Relaxed surfaces of AlMo2B2 (P4/mbm)

Miller indices refer to the conventional cell with roughly a = 5.9 Å, c = 3.2 Å. A slab's termination, or an adsorbate's site, needn't be the most stable one. Unless it was free, the lattice is the bulk crystal's, which may come from another functional.

A (110) slab with N added as an adsorbate (Al8B16Mo16N), relaxed in RPBE with the first 24 atoms held:
41
Lattice="6.371 0 0 0 8.3438 0 0 0 22.2925" pbc="T T F"
Al 0 4.184 6.056
Al 3.186 4.184 6.056
Al 0 8.332 6.056
Al 3.186 8.332 6.056
Mo 1.593 6.258 6.709
Mo 4.778 6.258 6.709
B 0 2.086 7.24
B 3.186 2.086 7.24
Mo 1.593 0.631 8.126
Mo 4.778 0.631 8.126
Mo 1.593 3.541 8.126
Mo 4.778 3.541 8.126
B 0 5.328 8.126
B 3.186 5.328 8.126
B 0 7.187 8.126
B 3.186 7.187 8.126
B 0 2.086 9.056
B 3.186 2.086 9.056
Mo 1.593 6.258 9.581
Mo 4.778 6.258 9.581
Al 0 0 10.212
Al 3.186 0 10.212
Al 0 4.172 10.212
Al 3.186 4.172 10.212
Mo 1.606 2.086 10.799
Mo 4.765 2.086 10.799
B 0 6.258 11.295
B 3.185 6.258 11.305
B 3.185 1.092 12.188
B 3.185 3.08 12.188
B 0 1.171 12.335
B 0 3.001 12.335
Mo 1.58 4.831 12.354
Mo 4.791 4.831 12.354
Mo 1.58 7.685 12.354
Mo 4.791 7.685 12.354
B 0 6.258 13.032
B 3.185 6.258 13.042
Mo 1.804 2.086 13.589
Mo 4.567 2.086 13.589
N 3.185 2.086 14.874
